Relaxed crystal structures

BaHf2SnO6 (R3m), relaxed in r2SCAN:
{"group": "R3m", "cell": {"a": 5.888, "c": 14.563}, "sites": [["Ba", "3a", 0, 0, 0.006], ["Sn", "3a", 0, 0, 0.5419], ["Hf", "3a", 0, 0, 0.2472], ["Hf", "3a", 0, 0, 0.7575], ["O", "9b", 0.5114, 0.4886, -0.0149], ["O", "9b", 0.5021, 0.4979, 0.4947]]}

Ba2HfSbO6 (R3m), relaxed in r2SCAN:
{"group": "R3m", "cell": {"a": 5.94, "c": 29.433}, "sites": [["Sb", "3a", 0, 0, 0], ["Sb", "3a", 0, 0, 0.7574], ["Hf", "3a", 0, 0, 0.5061], ["Hf", "3a", 0, 0, 0.2521], ["Ba", "3a", 0, 0, 0.126], ["Ba", "3a", 0, 0, 0.3775], ["Ba", "3a", 0, 0, 0.632], ["Ba", "3a", 0, 0, 0.8789], ["O", "9b", 0.8436, 0.1564, 0.0381], ["O", "9b", 0.4984, 0.5016, 0.1318], ["O", "9b", 0.1652, 0.8348, 0.2124], ["O", "9b", 0.8293, 0.1707, 0.2929]]}

Ba5Hf3Sb2O15 (R3m), relaxed in r2SCAN:
{"group": "R3m", "cell": {"a": 5.932, "c": 36.684}, "sites": [["Sb", "3a", 0, 0, 0], ["Sb", "3a", 0, 0, 0.406], ["Hf", "3a", 0, 0, 0.8052], ["Hf", "3a", 0, 0, 0.2035], ["Hf", "3a", 0, 0, 0.6016], ["Ba", "3a", 0, 0, 0.7021], ["Ba", "3a", 0, 0, 0.1017], ["Ba", "3a", 0, 0, 0.504], ["Ba", "3a", 0, 0, 0.9027], ["Ba", "3a", 0, 0, 0.305], ["O", "9b", 0.1567, 0.8433, 0.0305], ["O", "9b", 0.5013, 0.4987, 0.1058], ["O", "9b", 0.8335, 0.1665, 0.1709], ["O", "9b", 0.1682, 0.8318, 0.236], ["O", "9b", 0.5041, 0.4959, 0.3007]]}

Ba5Hf3Sb2O15 (C2/m), relaxed in r2SCAN:
{"group": "C2/m", "cell": {"a": 19.86, "b": 5.925, "c": 14.527, "beta": 119.35}, "sites": [["Hf", "2a", 0, 0, 0], ["Sb", "4i", 0.4113, 0, 0.1072], ["Sb", "4i", 0.802, 0, 0.2095], ["Hf", "4i", 0.2, 0, 0.3005], ["Hf", "4i", 0.6019, 0, 0.4015], ["Hf", "2c", 0, 0, 0.5], ["Ba", "4i", 0.2001, 0, 0.0399], ["Ba", "4i", 0.6036, 0, 0.1502], ["Ba", "4i", 0.0016, 0, 0.2521], ["Ba", "4i", 0.4015, 0, 0.3492], ["Ba", "4i", 0.8, 0, 0.453], ["O", "4i", 0.6791, 0, 0.0329], ["O", "4i", 0.1058, 0, 0.1451], ["O", "4i", 0.5086, 0, 0.248], ["O", "4i", 0.8994, 0, 0.3551], ["O", "4i", 0.3, 0, 0.4528], ["O", "8j", 0.9598, 0.2537, 0.0595], ["O", "8j", 0.8677, 0.265, 0.1575], ["O", "8j", 0.7547, 0.2501, 0.2609], ["O", "8j", 0.6511, 0.2524, 0.3511], ["O", "8j", 0.5482, 0.2491, 0.4471]]}

Ba5Hf3Sb2O15 (Cmcm), relaxed in r2SCAN:
{"group": "Cmcm", "cell": {"a": 5.926, "b": 30.156, "c": 8.376}, "sites": [["Ba", "4a", 0, 0, 0], ["Ba", "8f", 0, 0.2031, 0.0058], ["Ba", "8f", 0, 0.4029, 0.5021], ["Hf", "4c", 0, 0.0981, 0.25], ["Hf", "4c", 0, 0.5, 0.25], ["Hf", "4c", 0, 0.9024, 0.25], ["Sb", "4c", 0, 0.3074, 0.25], ["Sb", "4c", 0, 0.6936, 0.25], ["O", "4b", 0, 0.5, 0], ["O", "8f", 0, 0.0975, 0.5], ["O", "8f", 0, 0.3094, 0.5122], ["O", "8g", 0.2346, 0.7391, 0.25], ["O", "8g", 0.2439, 0.6456, 0.25], ["O", "8g", 0.2483, 0.3539, 0.25], ["O", "8g", 0.2488, 0.0488, 0.25], ["O", "8g", 0.2495, 0.9511, 0.25]]}

Ba5Hf3Sb2O15 (P4/nmm), no spin, relaxed in r2SCAN:
{"group": "P4/nmm", "origin": 2, "cell": {"a": 5.925, "c": 21.258}, "sites": [["Sb", "2c", 0.25, 0.25, 0.1094], ["Sb", "2c", 0.25, 0.25, 0.8898], ["Hf", "2c", 0.25, 0.25, 0.3046], ["Hf", "2c", 0.25, 0.25, 0.5002], ["Hf", "2c", 0.25, 0.25, 0.696], ["Ba", "2a", 0.75, 0.25, 0], ["Ba", "4f", 0.75, 0.25, 0.2053], ["Ba", "4f", 0.75, 0.25, 0.4018], ["O", "2c", 0.25, 0.25, 0.9814], ["O", "2c", 0.25, 0.25, 0.2048], ["O", "2c", 0.25, 0.25, 0.4018], ["O", "2c", 0.25, 0.25, 0.5981], ["O", "2c", 0.25, 0.25, 0.7934], ["O", "8j", 0.9881, 0.9881, 0.1135], ["O", "8j", 0.0004, 0.0004, 0.3045], ["O", "4e", 0, 0, 0.5]]}

Ba5Hf3Sb2O15 (Cm), no spin, relaxed in r2SCAN:
{"group": "Cm", "cell": {"a": 17.784, "b": 5.938, "c": 7.317, "beta": 105.27}, "sites": [["Sb", "2a", 0, 0, 0], ["Sb", "2a", 0.6094, 0, 0.4427], ["Hf", "2a", 0.2064, 0, 0.8268], ["Hf", "2a", 0.8067, 0, 0.2179], ["Hf", "2a", 0.4037, 0, 0.6129], ["Ba", "2a", 0.603, 0, 0.9332], ["Ba", "2a", 0.2017, 0, 0.3157], ["Ba", "2a", 0.8051, 0, 0.717], ["Ba", "2a", 0.4092, 0, 0.1187], ["Ba", "2a", 0.0056, 0, 0.5102], ["O", "2a", 0.0979, 0, 0.8989], ["O", "2a", 0.7187, 0, 0.3412], ["O", "2a", 0.3046, 0, 0.721], ["O", "2a", 0.9023, 0, 0.0987], ["O", "2a", 0.5101, 0, 0.5611], ["O", "4b", 0.0462, 0.2319, 0.1824], ["O", "4b", 0.1592, 0.2496, 0.6282], ["O", "4b", 0.2523, 0.2476, 0.0253], ["O", "4b", 0.3614, 0.2462, 0.4123], ["O", "4b", 0.4496, 0.2621, 0.812]]}

Ba3Hf2SbO9 (P3m1), relaxed in r2SCAN:
{"group": "P3m1", "cell": {"a": 5.927, "c": 14.643}, "sites": [["Sb", "1a", 0, 0, 0], ["Sb", "1b", "1/3", "2/3", 0.1828], ["Hf", "1c", "2/3", "1/3", 0.3474], ["Hf", "1a", 0, 0, 0.5097], ["Hf", "1b", "1/3", "2/3", 0.6752], ["Hf", "1c", "2/3", "1/3", 0.8373], ["Ba", "1c", "2/3", "1/3", 0.089], ["Ba", "1a", 0, 0, 0.2548], ["Ba", "1b", "1/3", "2/3", 0.4291], ["Ba", "1c", "2/3", "1/3", 0.5925], ["Ba", "1a", 0, 0, 0.7553], ["Ba", "1b", "1/3", "2/3", 0.9295], ["O", "3d", 0.1567, 0.8433, 0.0764], ["O", "3d", 0.5012, 0.4988, 0.2654], ["O", "3d", 0.8333, 0.1667, 0.4285], ["O", "3d", 0.1669, 0.8331, 0.5926], ["O", "3d", 0.5015, 0.4985, 0.7562], ["O", "3d", 0.8374, 0.1626, 0.9184]]}
